Relaxed structures from a DFT study of S on Mo's site in free-standing monolayer MoSSe (Janus 2H)

They can include metastable forms and reference structures, such as a clean host or a free molecule. Learned potentials proposed many of the starting structures, and made any amorphous part.

A slab (Mo35S37Se36, charge -1, net moment 1 μB), relaxed in HSE06:
108
Lattice="19.289 0 0 -9.6445 16.7047 0 0 0 19" pbc="T T F"
Se 3.197 12.982 7.849
Se 7.949 15.726 7.846
Se 16.096 1.831 7.912
Se -0.023 1.916 7.915
Se 3.208 1.852 7.903
Se 6.433 1.86 7.872
Se 9.653 1.861 7.862
Se 12.872 1.857 7.871
Se 4.827 4.641 7.872
Se 8.047 4.646 7.863
Se 11.264 4.644 7.867
Se 14.479 4.635 7.882
Se -1.605 4.666 7.881
Se 1.613 4.657 7.883
Se -3.216 7.429 7.869
Se 0 7.432 7.866
Se 3.216 7.426 7.861
Se 6.438 7.429 7.862
Se 9.654 7.432 7.867
Se 12.864 7.427 7.872
Se -4.818 10.205 7.869
Se -1.611 10.207 7.859
Se 1.6 10.205 7.852
Se 4.814 10.201 7.852
Se 8.044 10.219 7.871
Se 11.253 10.222 7.882
Se -6.406 12.982 7.881
Se -3.208 12.988 7.866
Se -0.006 12.988 7.852
Se 6.405 12.976 7.862
Se 9.633 13.024 7.912
Se -7.997 15.727 7.916
Se -4.805 15.773 7.883
Se -1.605 15.777 7.861
Se 1.597 15.773 7.852
Se 4.795 15.763 7.862
Mo 8.047 2.789 9.546
Mo 11.256 2.787 9.546
Mo 6.439 5.574 9.546
Mo 9.653 5.573 9.546
Mo -1.607 8.361 9.549
Mo 1.608 8.36 9.543
Mo 4.82 8.352 9.541
Mo 8.041 8.355 9.546
Mo -3.207 11.133 9.549
Mo -0.003 11.134 9.538
Mo 3.2 11.128 9.535
Mo 6.404 11.114 9.545
Mo -1.6 13.917 9.543
Mo 1.593 13.912 9.535
Mo 4.783 13.898 9.538
Mo -0.001 16.703 9.541
Mo 3.183 16.693 9.545
Mo 6.45 0 9.556
Mo 4.84 2.794 9.563
Mo 14.469 2.78 9.565
Mo -1.632 2.864 9.602
Mo 1.617 2.854 9.594
Mo -3.211 5.595 9.564
Mo 0.01 5.598 9.563
Mo 3.226 5.585 9.556
Mo 12.866 5.571 9.554
Mo -4.815 8.356 9.554
Mo 11.258 8.356 9.554
Mo -6.405 11.126 9.564
Mo 9.642 11.14 9.565
Mo -7.981 13.859 9.602
Mo -4.791 13.915 9.563
Mo 7.971 13.901 9.565
Mo -6.364 16.678 9.594
Mo 6.38 16.657 9.566
S 0.712 0.411 9.715
S 7.95 15.726 11.028
S 12.853 1.848 11.064
S 16.069 1.827 11.076
S 3.254 1.878 11.103
S 6.452 1.863 11.069
S 9.652 1.856 11.058
S 8.047 4.646 11.06
S 11.256 4.642 11.063
S 14.471 4.645 11.072
S -1.609 4.71 11.105
S 1.626 4.699 11.093
S 4.84 4.655 11.069
S -3.212 7.444 11.074
S 3.219 7.441 11.063
S 6.433 7.431 11.058
S 9.648 7.427 11.063
S 12.864 7.427 11.068
S 0.005 7.453 11.071
S -4.804 10.2 11.074
S -1.601 10.212 11.064
S 1.601 10.211 11.057
S 4.802 10.199 11.059
S 8.027 10.206 11.064
S 11.258 10.209 11.072
S -6.37 12.956 11.105
S -3.188 12.983 11.071
S 0 12.985 11.057
S 3.186 12.976 11.057
S 6.374 12.954 11.067
S 9.617 13.002 11.076
S 4.761 15.747 11.067
S -4.762 15.763 11.093
S -1.591 15.771 11.063
S 1.589 15.764 11.059
S -0.016 1.983 11.154
S -7.935 15.7 11.154

A slab (Mo35S37Se36, charge -2), relaxed in r2SCAN+rVV10:
108
Lattice="19.4219 0 0 -9.7109 16.8198 0 0 0 19" pbc="T T F"
Se 8.034 15.85 7.838
Se 16.206 1.842 7.906
Se -0.032 1.926 7.882
Se 3.212 1.854 7.903
Se 6.468 1.867 7.876
Se 9.715 1.869 7.867
Se 12.962 1.866 7.873
Se -1.618 4.694 7.868
Se 1.617 4.687 7.881
Se 4.851 4.668 7.876
Se 8.096 4.674 7.868
Se 11.339 4.673 7.87
Se 14.578 4.665 7.878
Se -3.237 7.481 7.867
Se -0.002 7.484 7.864
Se 3.235 7.477 7.865
Se 6.477 7.478 7.867
Se 9.717 7.482 7.87
Se 12.952 7.477 7.871
Se -4.851 10.276 7.867
Se -1.62 10.278 7.858
Se 1.613 10.277 7.856
Se 4.849 10.278 7.858
Se 8.097 10.291 7.873
Se 11.33 10.291 7.878
Se -6.456 13.072 7.868
Se -3.231 13.076 7.865
Se -0.004 13.078 7.856
Se 3.224 13.074 7.855
Se 6.464 13.084 7.874
Se 9.699 13.11 7.905
Se -8.059 15.829 7.88
Se -4.844 15.876 7.881
Se -1.618 15.883 7.865
Se 1.615 15.88 7.858
Se 4.853 15.875 7.874
Mo -0.004 11.211 9.548
Mo 3.222 11.206 9.549
Mo 1.605 14.007 9.549
Mo 4.86 2.806 9.572
Mo 8.096 2.803 9.557
Mo 11.332 2.802 9.557
Mo 14.572 2.801 9.572
Mo -1.652 2.889 9.601
Mo 1.602 2.867 9.592
Mo -3.227 5.633 9.567
Mo 0 5.635 9.567
Mo 3.24 5.622 9.567
Mo 6.476 5.608 9.557
Mo 9.716 5.609 9.556
Mo 12.955 5.609 9.56
Mo -4.848 8.414 9.56
Mo -1.618 8.42 9.555
Mo 1.615 8.418 9.553
Mo 4.851 8.411 9.553
Mo 8.093 8.412 9.557
Mo 11.336 8.413 9.56
Mo -6.447 11.208 9.567
Mo -3.228 11.208 9.555
Mo 6.449 11.2 9.557
Mo 9.712 11.217 9.572
Mo -8.038 13.944 9.601
Mo -4.831 14.002 9.568
Mo -1.614 14.009 9.553
Mo 4.822 13.997 9.556
Mo 8.058 14.001 9.577
Mo -6.427 16.773 9.592
Mo -3.223 16.814 9.567
Mo -0.001 16.815 9.553
Mo 3.214 16.805 9.557
Mo 6.445 16.793 9.578
S 0.696 0.403 9.748
S 16.181 1.846 11.088
S 3.253 1.878 11.108
S 6.484 1.87 11.086
S 9.715 1.865 11.076
S 12.945 1.861 11.08
S -1.623 4.738 11.121
S 1.623 4.722 11.103
S 4.862 4.68 11.086
S 8.098 4.675 11.078
S 11.335 4.672 11.078
S 14.575 4.679 11.083
S -3.234 7.495 11.086
S 0 7.501 11.085
S 3.235 7.491 11.08
S 6.473 7.48 11.076
S 9.714 7.479 11.078
S 12.954 7.478 11.081
S -4.838 10.272 11.086
S -1.613 10.282 11.079
S 1.61 10.281 11.076
S 4.837 10.274 11.078
S 8.084 10.279 11.079
S 11.34 10.281 11.083
S -6.42 13.045 11.121
S -3.215 13.069 11.085
S -0.002 13.074 11.076
S 3.21 13.066 11.079
S 6.436 13.059 11.082
S 9.69 13.086 11.089
S 8.009 15.836 11.094
S -4.811 15.863 11.103
S -1.606 15.876 11.08
S 1.606 15.872 11.078
S 4.816 15.863 11.082
S -0.044 1.983 11.16
S -8.015 15.787 11.162

A slab (Mo35S37Se36, charge -2, net moment 2 μB), relaxed in r2SCAN+rVV10:
108
Lattice="19.4219 0 0 -9.7109 16.8198 0 0 0 19" pbc="T T F"
Se 9.714 1.871 7.848
Se -3.24 7.483 7.844
Se 0.001 7.49 7.841
Se 3.238 7.48 7.843
Se 6.478 7.476 7.848
Se -4.85 10.272 7.844
Se -1.617 10.279 7.833
Se 1.615 10.278 7.829
Se 4.849 10.274 7.833
Se -3.223 13.074 7.841
Se -0.002 13.078 7.829
Se 3.222 13.073 7.827
Se 6.452 13.069 7.843
Se 8.014 15.84 7.821
Se -1.614 15.883 7.842
Se 1.612 15.881 7.832
Se 4.833 15.872 7.842
Se 16.211 1.846 7.9
Se -0.044 1.946 7.899
Se 3.218 1.857 7.902
Se 6.466 1.867 7.863
Se 12.959 1.868 7.853
Se -1.618 4.707 7.859
Se 1.62 4.696 7.86
Se 4.851 4.665 7.864
Se 8.094 4.673 7.853
Se 11.336 4.673 7.85
Se 14.575 4.664 7.862
Se 9.715 7.48 7.851
Se 12.948 7.475 7.851
Se 8.098 10.288 7.854
Se 11.327 10.289 7.862
Se -6.443 13.064 7.859
Se 9.705 13.115 7.9
Se -8.046 15.808 7.899
Se -4.833 15.873 7.86
Mo 8.096 2.802 9.541
Mo 11.332 2.803 9.538
Mo -3.236 5.64 9.548
Mo 6.475 5.609 9.542
Mo 9.716 5.609 9.539
Mo 12.951 5.608 9.542
Mo -4.85 8.412 9.537
Mo -1.619 8.424 9.531
Mo 1.618 8.425 9.529
Mo 4.85 8.415 9.531
Mo 8.094 8.411 9.538
Mo 11.332 8.411 9.542
Mo -6.444 11.197 9.548
Mo -3.224 11.204 9.531
Mo 0.001 11.213 9.522
Mo 3.224 11.206 9.522
Mo 6.447 11.194 9.535
Mo -1.605 14.007 9.529
Mo 1.606 14.008 9.522
Mo 4.817 13.993 9.526
Mo -3.212 16.81 9.55
Mo 0.002 16.812 9.531
Mo 3.207 16.805 9.535
Mo 4.866 2.809 9.563
Mo 14.567 2.799 9.555
Mo -1.648 2.9 9.597
Mo 1.59 2.91 9.599
Mo 3.241 5.632 9.55
Mo 0.005 5.652 9.551
Mo 9.708 11.215 9.555
Mo -8.023 13.943 9.597
Mo -4.813 13.997 9.551
Mo 8.024 14.001 9.555
Mo -6.394 16.741 9.599
Mo 6.426 16.767 9.555
S 0.818 0.472 9.686
S 8.024 15.845 11.011
S 16.183 1.841 11.068
S 3.261 1.882 11.101
S 6.489 1.867 11.07
S 9.717 1.863 11.056
S 12.942 1.859 11.061
S 4.861 4.685 11.07
S 8.098 4.675 11.06
S 11.332 4.672 11.06
S 14.57 4.679 11.066
S -1.625 4.761 11.098
S 1.626 4.757 11.104
S -3.236 7.5 11.065
S 0.002 7.516 11.065
S 3.237 7.502 11.061
S 6.472 7.483 11.056
S 9.713 7.477 11.06
S 12.952 7.477 11.061
S -4.833 10.266 11.064
S -1.609 10.284 11.054
S 1.613 10.286 11.051
S 4.834 10.274 11.056
S 8.081 10.278 11.061
S 11.338 10.278 11.066
S -6.4 13.032 11.097
S 6.418 13.047 11.063
S -3.2 13.062 11.065
S 0.004 13.072 11.051
S 3.209 13.065 11.052
S 9.687 13.093 11.068
S -4.777 15.848 11.104
S -1.595 15.871 11.06
S 1.604 15.869 11.056
S 4.797 15.853 11.063
S -0.051 2.044 11.179
S -7.965 15.753 11.178

A slab (Mo35S37Se36, charge -2), relaxed in HSE06:
108
Lattice="19.289 0 0 -9.6445 16.7047 0 0 0 19" pbc="T T F"
Se 3.191 1.842 7.901
Se 16.094 1.828 7.914
Se -0.021 1.92 7.879
Se 6.426 1.854 7.879
Se 9.651 1.857 7.872
Se 12.874 1.854 7.881
Se 4.819 4.638 7.879
Se 8.043 4.643 7.872
Se 11.263 4.642 7.876
Se 14.48 4.635 7.887
Se -1.605 4.656 7.879
Se 1.607 4.655 7.887
Se -3.213 7.428 7.878
Se -0.002 7.431 7.874
Se 3.214 7.427 7.871
Se 6.434 7.429 7.872
Se 9.652 7.433 7.876
Se 12.866 7.428 7.88
Se -4.818 10.207 7.878
Se -1.609 10.207 7.869
Se 1.602 10.207 7.865
Se 4.817 10.208 7.865
Se 8.043 10.222 7.881
Se 11.255 10.222 7.887
Se -6.414 12.986 7.879
Se -3.209 12.987 7.874
Se -0.004 12.988 7.865
Se 3.203 12.986 7.864
Se 6.42 12.996 7.882
Se 9.63 13.023 7.914
Se -7.993 15.726 7.879
Se 7.984 15.746 7.858
Se -4.81 15.768 7.887
Se -1.606 15.774 7.871
Se 1.605 15.771 7.865
Se 4.82 15.766 7.882
Mo -0.003 11.135 9.549
Mo 3.201 11.129 9.548
Mo 1.595 13.912 9.548
Mo 1.6 2.844 9.584
Mo 4.829 2.788 9.565
Mo 8.041 2.785 9.552
Mo 11.255 2.785 9.554
Mo 14.471 2.784 9.571
Mo -1.638 2.86 9.597
Mo -3.205 5.593 9.569
Mo 0.004 5.594 9.567
Mo 3.22 5.583 9.563
Mo 6.433 5.571 9.552
Mo 9.65 5.571 9.553
Mo 12.867 5.572 9.56
Mo -4.813 8.357 9.561
Mo -1.606 8.362 9.557
Mo 1.606 8.36 9.553
Mo 4.819 8.353 9.55
Mo 8.039 8.354 9.554
Mo 11.259 8.357 9.56
Mo -6.403 11.132 9.569
Mo -3.205 11.133 9.557
Mo 6.405 11.123 9.556
Mo 9.647 11.14 9.571
Mo -7.987 13.855 9.597
Mo -4.797 13.911 9.567
Mo -1.602 13.915 9.553
Mo 4.789 13.901 9.556
Mo 8.001 13.901 9.579
Mo -6.381 16.668 9.584
Mo -3.199 16.701 9.564
Mo -0.001 16.701 9.551
Mo 3.192 16.69 9.556
Mo 6.394 16.683 9.579
S 0.677 0.391 9.778
S 12.855 1.848 11.071
S 16.068 1.835 11.081
S 3.236 1.868 11.095
S 6.441 1.86 11.073
S 9.648 1.854 11.065
S -0.031 1.95 11.142
S 4.832 4.648 11.073
S 8.043 4.643 11.066
S 11.257 4.641 11.069
S 14.474 4.648 11.077
S -1.608 4.699 11.112
S 1.616 4.686 11.092
S -3.21 7.442 11.081
S 0.003 7.447 11.078
S 3.216 7.439 11.071
S 6.43 7.428 11.065
S 9.648 7.428 11.069
S 12.866 7.428 11.074
S -4.804 10.203 11.081
S -1.601 10.212 11.073
S 1.601 10.21 11.068
S 4.805 10.203 11.069
S 8.029 10.209 11.071
S 11.263 10.211 11.077
S -6.378 12.962 11.112
S -3.193 12.983 11.078
S -0.001 12.986 11.068
S 3.189 12.977 11.072
S 6.39 12.968 11.076
S 9.623 12.998 11.081
S -7.971 15.702 11.142
S 7.95 15.726 11.092
S -4.778 15.76 11.092
S -1.594 15.77 11.071
S 1.595 15.764 11.07
S 4.781 15.755 11.076

A slab (Mo35S37Se36, charge -2, net moment 2 μB), relaxed in HSE06:
108
Lattice="19.289 0 0 -9.6445 16.7047 0 0 0 19" pbc="T T F"
Se -1.606 10.208 7.846
Se 1.604 10.209 7.84
Se 4.816 10.204 7.842
Se -0.001 12.988 7.84
Se 3.201 12.984 7.837
Se 7.959 15.732 7.836
Se 1.601 15.773 7.842
Se 3.193 1.843 7.909
Se 16.098 1.834 7.909
Se -0.038 1.934 7.906
Se 6.422 1.854 7.871
Se 9.648 1.859 7.857
Se 12.87 1.857 7.864
Se 4.817 4.634 7.872
Se 8.039 4.641 7.861
Se 11.259 4.643 7.862
Se 14.477 4.634 7.875
Se -1.606 4.673 7.872
Se 1.608 4.669 7.867
Se -3.217 7.431 7.859
Se 0 7.44 7.854
Se 3.216 7.43 7.853
Se 6.434 7.426 7.857
Se 9.65 7.43 7.862
Se 12.861 7.425 7.865
Se -4.817 10.204 7.859
Se 8.044 10.218 7.864
Se 11.252 10.221 7.875
Se -6.4 12.979 7.872
Se -3.2 12.983 7.853
Se 6.408 12.979 7.851
Se 9.639 13.026 7.908
Se -7.986 15.708 7.904
Se -4.794 15.761 7.863
Se -1.6 15.774 7.852
Se 4.799 15.764 7.851
Mo 8.041 2.783 9.541
Mo 11.253 2.785 9.54
Mo 6.431 5.572 9.542
Mo 9.649 5.571 9.541
Mo 12.863 5.57 9.547
Mo -4.816 8.356 9.544
Mo -1.606 8.368 9.537
Mo 1.608 8.368 9.533
Mo 4.818 8.358 9.533
Mo 8.039 8.354 9.54
Mo 11.255 8.355 9.547
Mo -3.2 11.129 9.537
Mo 0.001 11.136 9.526
Mo 3.202 11.13 9.524
Mo 6.403 11.118 9.537
Mo -1.593 13.912 9.532
Mo 1.597 13.912 9.524
Mo 4.784 13.899 9.528
Mo 0.003 16.698 9.532
Mo 3.185 16.691 9.536
Mo 4.835 2.79 9.561
Mo 14.466 2.78 9.558
Mo -1.639 2.877 9.597
Mo 1.585 2.9 9.598
Mo -3.213 5.6 9.555
Mo 0.008 5.615 9.555
Mo 3.219 5.596 9.551
Mo -6.4 11.123 9.555
Mo 9.641 11.139 9.558
Mo -7.973 13.851 9.596
Mo -4.776 13.903 9.554
Mo 7.971 13.899 9.555
Mo -6.333 16.626 9.597
Mo -3.188 16.694 9.55
Mo 6.376 16.657 9.556
S 0.81 0.471 9.702
S 1.603 10.217 11.047
S 0.006 12.984 11.047
S 3.189 12.977 11.047
S 7.968 15.738 10.996
S 12.851 1.845 11.056
S 16.069 1.828 11.065
S 3.24 1.869 11.09
S 6.445 1.854 11.062
S 9.65 1.851 11.05
S 8.041 4.642 11.053
S 11.254 4.64 11.056
S 14.47 4.646 11.063
S -1.61 4.724 11.096
S 1.617 4.729 11.103
S 4.829 4.653 11.062
S -3.212 7.449 11.064
S 6.428 7.431 11.051
S 9.645 7.426 11.056
S 12.864 7.427 11.059
S 0.003 7.466 11.062
S 3.217 7.452 11.056
S -4.799 10.199 11.063
S -1.596 10.214 11.053
S 4.802 10.204 11.051
S 8.024 10.207 11.056
S 11.26 10.209 11.063
S -6.358 12.951 11.095
S -3.176 12.974 11.062
S 6.374 12.957 11.058
S 9.619 13.004 11.065
S -4.737 15.738 11.104
S 4.763 15.746 11.058
S -1.582 15.764 11.055
S 1.594 15.76 11.051
S -0.039 2.012 11.164
S -7.92 15.671 11.162

A slab (Mo35S37Se36, charge +2, net moment 2 μB), relaxed in rev-vdW-DF2:
108
Lattice="19.416 0 0 -9.708 16.8147 0 0 0 19" pbc="T T F"
Se 6.474 1.876 7.827
Se 9.71 1.879 7.805
Se 12.947 1.886 7.816
Se 4.861 4.668 7.828
Se 8.1 4.676 7.81
Se 11.334 4.68 7.819
Se 14.565 4.677 7.845
Se -3.243 7.474 7.838
Se -0.002 7.47 7.832
Se 3.237 7.464 7.812
Se 6.483 7.469 7.805
Se 9.72 7.475 7.819
Se 12.946 7.474 7.831
Se -4.857 10.269 7.838
Se -1.627 10.27 7.818
Se 1.608 10.266 7.798
Se 4.85 10.259 7.79
Se 8.107 10.268 7.815
Se 11.333 10.274 7.844
Se 6.443 13.04 7.767
Se -3.24 13.078 7.832
Se -0.013 13.075 7.798
Se 3.216 13.066 7.781
Se 7.956 15.802 7.779
Se -1.624 15.886 7.812
Se 1.602 15.885 7.79
Se 4.807 15.874 7.768
Se 3.229 1.864 7.889
Se 16.192 1.884 7.869
Se -1.62 4.701 7.863
Se 1.621 4.662 7.859
Se -6.447 13.061 7.861
Se 9.728 13.079 7.867
Se -4.859 15.887 7.858
Se -0.061 1.906 7.97
Se -8.086 15.808 7.969
Mo 6.49 0.008 9.542
Mo 9.708 0.006 9.511
Mo 12.922 0.002 9.505
Mo 8.101 2.81 9.523
Mo 11.324 2.806 9.522
Mo 3.252 5.615 9.543
Mo 6.485 5.61 9.523
Mo 9.712 5.607 9.525
Mo 12.942 5.61 9.543
Mo -1.619 8.412 9.539
Mo 1.625 8.411 9.523
Mo 4.859 8.404 9.511
Mo 8.092 8.403 9.522
Mo 11.33 8.403 9.542
Mo 14.56 8.406 9.548
Mo -3.232 11.206 9.539
Mo 0 11.21 9.513
Mo 3.231 11.202 9.497
Mo 6.462 11.19 9.505
Mo -1.611 14.016 9.522
Mo 1.609 14.012 9.497
Mo 4.836 14.001 9.487
Mo 8.02 13.954 9.518
Mo 6.387 16.781 9.519
Mo 3.306 0.002 9.626
Mo 4.882 2.818 9.559
Mo 14.553 2.802 9.552
Mo -1.655 2.889 9.625
Mo 1.656 2.861 9.626
Mo -3.244 5.622 9.564
Mo 0.012 5.621 9.565
Mo -6.461 11.194 9.563
Mo 9.703 11.201 9.551
Mo -8.034 13.935 9.624
Mo -4.835 14.014 9.564
S 0.726 0.414 9.82
S 8.099 15.885 10.844
S 1.623 10.284 11.047
S 4.844 10.271 11.041
S 6.416 13.047 11.048
S 0.01 13.078 11.047
S 3.222 13.07 11.027
S 4.798 15.846 11.049
S 1.609 15.874 11.041
S 16.157 1.844 11.09
S 6.51 1.881 11.077
S 9.713 1.869 11.055
S 12.922 1.858 11.063
S 1.655 4.737 11.12
S 4.884 4.696 11.077
S 8.1 4.676 11.06
S 11.32 4.669 11.065
S 14.544 4.674 11.088
S -1.625 4.752 11.129
S -3.239 7.493 11.087
S 0.012 7.504 11.078
S 3.25 7.493 11.061
S 6.475 7.477 11.055
S 9.703 7.468 11.065
S 12.941 7.471 11.083
S -4.838 10.264 11.087
S -1.605 10.283 11.067
S 8.07 10.261 11.063
S 11.32 10.258 11.088
S -6.405 13.03 11.128
S -3.203 13.073 11.077
S 9.675 13.069 11.09
S -4.777 15.879 11.119
S -1.593 15.883 11.061
S 3.309 1.91 11.153
S -0.022 2.046 11.232
S -7.945 15.771 11.233

A slab (Mo35S37Se36, charge +1, net moment 1 μB), relaxed in rev-vdW-DF2:
108
Lattice="19.416 0 0 -9.708 16.8147 0 0 0 19" pbc="T T F"
Se 6.476 1.876 7.847
Se 9.715 1.878 7.827
Se 12.955 1.884 7.838
Se 8.098 4.676 7.832
Se 11.334 4.679 7.838
Se -3.242 7.476 7.849
Se 3.235 7.463 7.837
Se 6.478 7.471 7.831
Se 9.714 7.476 7.835
Se 12.945 7.473 7.843
Se -4.852 10.268 7.841
Se -1.622 10.268 7.833
Se 1.61 10.264 7.823
Se 4.845 10.257 7.82
Se 8.094 10.273 7.833
Se 11.328 10.277 7.847
Se 6.429 13.029 7.8
Se -3.229 13.076 7.84
Se -0.007 13.071 7.819
Se 3.215 13.063 7.807
Se 7.961 15.799 7.761
Se -1.616 15.884 7.829
Se 1.609 15.881 7.813
Se 4.833 15.874 7.809
Se 3.227 1.865 7.904
Se 16.197 1.869 7.911
Se -1.626 4.702 7.884
Se 1.614 4.658 7.879
Se 4.859 4.667 7.85
Se 14.566 4.67 7.866
Se -0.001 7.468 7.851
Se -6.439 13.063 7.856
Se 9.724 13.091 7.86
Se -4.842 15.887 7.864
Se -0.081 1.886 7.992
Se -8.06 15.824 7.974
Mo 9.711 0.002 9.531
Mo 12.918 0.001 9.529
Mo 8.103 2.809 9.543
Mo 11.328 2.807 9.542
Mo 6.483 5.609 9.545
Mo 9.712 5.609 9.543
Mo 1.621 8.41 9.545
Mo 4.854 8.401 9.539
Mo 8.092 8.407 9.541
Mo -3.231 11.205 9.547
Mo -0.001 11.207 9.533
Mo 3.227 11.201 9.525
Mo 6.456 11.186 9.534
Mo 9.701 11.21 9.55
Mo -1.608 14.012 9.538
Mo 1.61 14.007 9.522
Mo 4.826 13.991 9.513
Mo 8.018 13.994 9.497
Mo 6.498 0.005 9.557
Mo 4.881 2.813 9.576
Mo 14.553 2.802 9.58
Mo 1.64 2.856 9.641
Mo -3.247 5.633 9.579
Mo 0.006 5.624 9.583
Mo 3.247 5.612 9.563
Mo 12.941 5.611 9.558
Mo -4.856 8.41 9.555
Mo -1.62 8.413 9.553
Mo 11.328 8.408 9.55
Mo -6.457 11.196 9.559
Mo -8.027 13.934 9.615
Mo -4.825 14.01 9.566
Mo -6.384 16.804 9.631
Mo 6.397 16.778 9.575
Mo -1.652 2.896 9.65
S 0.736 0.399 9.796
S 8.068 15.901 10.902
S 6.51 1.877 11.093
S 9.716 1.867 11.072
S 12.921 1.857 11.086
S 16.159 1.851 11.123
S 1.646 4.731 11.136
S 4.88 4.69 11.095
S 8.102 4.676 11.079
S 11.321 4.672 11.082
S 14.546 4.682 11.105
S -1.634 4.766 11.148
S -3.244 7.502 11.1
S 0.007 7.504 11.097
S 3.244 7.487 11.084
S 6.477 7.477 11.076
S 9.707 7.474 11.079
S 12.939 7.479 11.09
S -4.842 10.268 11.091
S -1.611 10.282 11.081
S 1.617 10.281 11.071
S 4.84 10.268 11.069
S 8.08 10.27 11.077
S 11.32 10.272 11.085
S -6.403 13.028 11.124
S -3.204 13.069 11.086
S 0.007 13.075 11.067
S 3.218 13.066 11.058
S 6.435 13.061 11.058
S 9.675 13.089 11.072
S 4.78 15.844 11.07
S -4.768 15.866 11.127
S -1.59 15.878 11.078
S 1.607 15.87 11.064
S 3.301 1.9 11.161
S -0.037 2.056 11.239
S -7.932 15.755 11.224

A slab (Mo35S37Se36), relaxed in rev-vdW-DF2:
108
Lattice="19.416 0 0 -9.708 16.8147 0 0 0 19" pbc="T T F"
Se 9.71 1.874 7.847
Se 12.952 1.875 7.849
Se 11.331 4.674 7.849
Se 3.238 7.47 7.85
Se 6.478 7.472 7.847
Se 9.714 7.475 7.849
Se -1.621 10.274 7.842
Se 1.612 10.271 7.833
Se 4.847 10.265 7.83
Se 8.099 10.278 7.849
Se -0.008 13.076 7.833
Se 3.218 13.068 7.819
Se 6.45 13.054 7.826
Se 7.972 15.812 7.757
Se -1.621 15.884 7.85
Se 1.606 15.88 7.83
Se 4.823 15.873 7.826
Se 3.219 1.86 7.935
Se 6.467 1.873 7.872
Se 16.201 1.868 7.896
Se -1.619 4.703 7.886
Se 1.621 4.676 7.887
Se 4.855 4.664 7.872
Se 8.094 4.673 7.852
Se 14.567 4.669 7.866
Se -3.239 7.48 7.85
Se 0.001 7.478 7.855
Se 12.944 7.473 7.853
Se -4.85 10.269 7.85
Se 11.328 10.279 7.865
Se -6.445 13.061 7.886
Se -3.232 13.077 7.856
Se 9.718 13.094 7.894
Se -4.849 15.881 7.887
Se -0.052 1.906 8.003
Se -8.085 15.816 8.002
Mo 9.709 -0.001 9.55
Mo 4.854 8.409 9.55
Mo -0.001 11.21 9.543
Mo 3.227 11.205 9.537
Mo 6.453 11.186 9.546
Mo 1.609 14.007 9.537
Mo 4.822 13.994 9.526
Mo 8.035 13.997 9.543
Mo 3.207 16.81 9.546
Mo 6.432 16.772 9.544
Mo 6.492 0 9.579
Mo 4.873 2.814 9.6
Mo 8.099 2.807 9.562
Mo 11.329 2.805 9.554
Mo 14.559 2.799 9.574
Mo -1.658 2.89 9.646
Mo -3.245 5.638 9.576
Mo 0.009 5.639 9.588
Mo 3.246 5.623 9.579
Mo 6.48 5.611 9.562
Mo 9.713 5.607 9.556
Mo 12.944 5.607 9.562
Mo -4.851 8.409 9.56
Mo -1.619 8.417 9.557
Mo 1.62 8.418 9.554
Mo 8.094 8.407 9.554
Mo 11.328 8.405 9.562
Mo -6.448 11.186 9.575
Mo -3.229 11.204 9.557
Mo 9.704 11.207 9.574
Mo -8.036 13.932 9.645
Mo -4.821 14.004 9.588
Mo -1.609 14.01 9.554
Mo 1.627 2.89 9.656
Mo -6.394 16.778 9.656
S 0.748 0.431 9.786
S 8.083 15.875 10.93
S 16.163 1.839 11.11
S 6.503 1.875 11.113
S 9.718 1.867 11.088
S 12.932 1.859 11.091
S 4.875 4.695 11.113
S 8.101 4.677 11.093
S 11.326 4.671 11.091
S 14.555 4.677 11.101
S -1.637 4.766 11.141
S -3.24 7.5 11.103
S 0.004 7.513 11.104
S 3.243 7.5 11.096
S 6.476 7.483 11.088
S 9.709 7.473 11.091
S 12.945 7.473 11.095
S -4.834 10.259 11.103
S -1.609 10.281 11.089
S 1.617 10.286 11.081
S 4.837 10.273 11.081
S 8.076 10.269 11.091
S 11.328 10.266 11.101
S -6.4 13.014 11.141
S 6.427 13.05 11.071
S -3.201 13.062 11.103
S 0.008 13.073 11.081
S 3.219 13.068 11.073
S 9.674 13.075 11.11
S -1.592 15.874 11.095
S 1.608 15.868 11.081
S 4.807 15.855 11.072
S 3.283 1.896 11.173
S -0.046 2.077 11.243
S 1.639 4.757 11.151
S -7.935 15.734 11.241
S -4.77 15.856 11.151
